Relaxed crystal structures

Y2Cu2O5 (Pna21), relaxed in r2SCAN+U+rVV10:
{"group": "Pna2_1", "cell": {"a": 10.773, "b": 3.486, "c": 12.435}, "sites": [["Y", "4a", 0.0428, 0.2167, 0], ["Y", "4a", 0.2076, 0.2167, 0.3295], ["Cu", "4a", 0.0111, 0.3422, 0.7162], ["Cu", "4a", 0.2382, 0.1532, 0.614], ["O", "4a", 0.075, 0.7235, 0.3549], ["O", "4a", 0.073, 0.2814, 0.5668], ["O", "4a", 0.1248, 0.3311, 0.1649], ["O", "4a", 0.1754, 0.7196, 0.9755], ["O", "4a", 0.1762, 0.2126, 0.7639]]}

CuV2O6 (Pbam), relaxed in r2SCAN+U+rVV10:
{"group": "Pbam", "cell": {"a": 7.871, "b": 9.559, "c": 5.963}, "sites": [["Cu", "4e", 0, 0, 0.247], ["V", "4g", 0.153, 0.2811, 0], ["V", "4h", 0.2318, 0.723, 0.5], ["O", "4g", 0.0247, 0.6416, 0], ["O", "4g", 0.1086, 0.1016, 0], ["O", "4h", 0.0574, 0.6409, 0.5], ["O", "4h", 0.1039, 0.0997, 0.5], ["O", "8i", 0.2357, 0.8283, 0.2511]]}

PdV2O6 (Pbam), no spin, relaxed in r2SCAN+U+rVV10:
{"group": "Pbam", "cell": {"a": 9.41, "b": 8.135, "c": 6.086}, "sites": [["Pd", "4e", 0, 0, 0.2491], ["V", "4g", 0.0952, 0.3106, 0], ["V", "4h", 0.2821, 0.7646, 0.5], ["O", "4g", 0.0709, 0.6483, 0], ["O", "4g", 0.1164, 0.0911, 0], ["O", "4h", 0.1176, 0.7188, 0.5], ["O", "4h", 0.127, 0.0726, 0.5], ["O", "8i", 0.3234, 0.8683, 0.2517]]}

CuCr2O7 (C2/c), relaxed in r2SCAN+U+rVV10:
{"group": "C2/c", "cell": {"a": 7.351, "b": 8.481, "c": 9.732, "beta": 113.1}, "sites": [["Cu", "4a", 0, 0, 0], ["Cr", "8f", 0.218, 0.225, 0.2849], ["O", "4e", 0, 0.3318, 0.25], ["O", "8f", 0.2278, 0.0928, 0.404], ["O", "8f", 0.1993, 0.1454, 0.1276], ["O", "8f", 0.4052, 0.3442, 0.3463]]}

CuReO4 (Cmcm), relaxed in r2SCAN+U+rVV10:
{"group": "Cmcm", "cell": {"a": 5.919, "b": 8.425, "c": 6.433}, "sites": [["Cu", "4a", 0, 0, 0], ["Re", "4c", 0, 0.358, 0.25], ["O", "8f", 0, 0.2388, 0.0299], ["O", "8g", 0.2415, 0.4773, 0.25]]}

CuReO4 (Pnma), relaxed in r2SCAN+U+rVV10:
{"group": "Pnma", "cell": {"a": 9.586, "b": 6.666, "c": 5.132}, "sites": [["Cu", "4a", 0, 0, 0], ["Re", "4c", 0.1871, 0.25, 0.4719], ["O", "4c", 0.1378, 0.25, 0.7983], ["O", "4c", 0.3681, 0.25, 0.4212], ["O", "8d", 0.1174, 0.039, 0.3219]]}

CuReO4 (Cmcm), relaxed in HSE06:
{"group": "Cmcm", "cell": {"a": 6.313, "b": 8.538, "c": 8.136}, "sites": [["Cu", "4a", 0, 0, 0], ["Re", "4c", 0, 0.3214, 0.25], ["O", "8f", 0, 0.2071, 0.0737], ["O", "8g", 0.2203, 0.4379, 0.25]]}
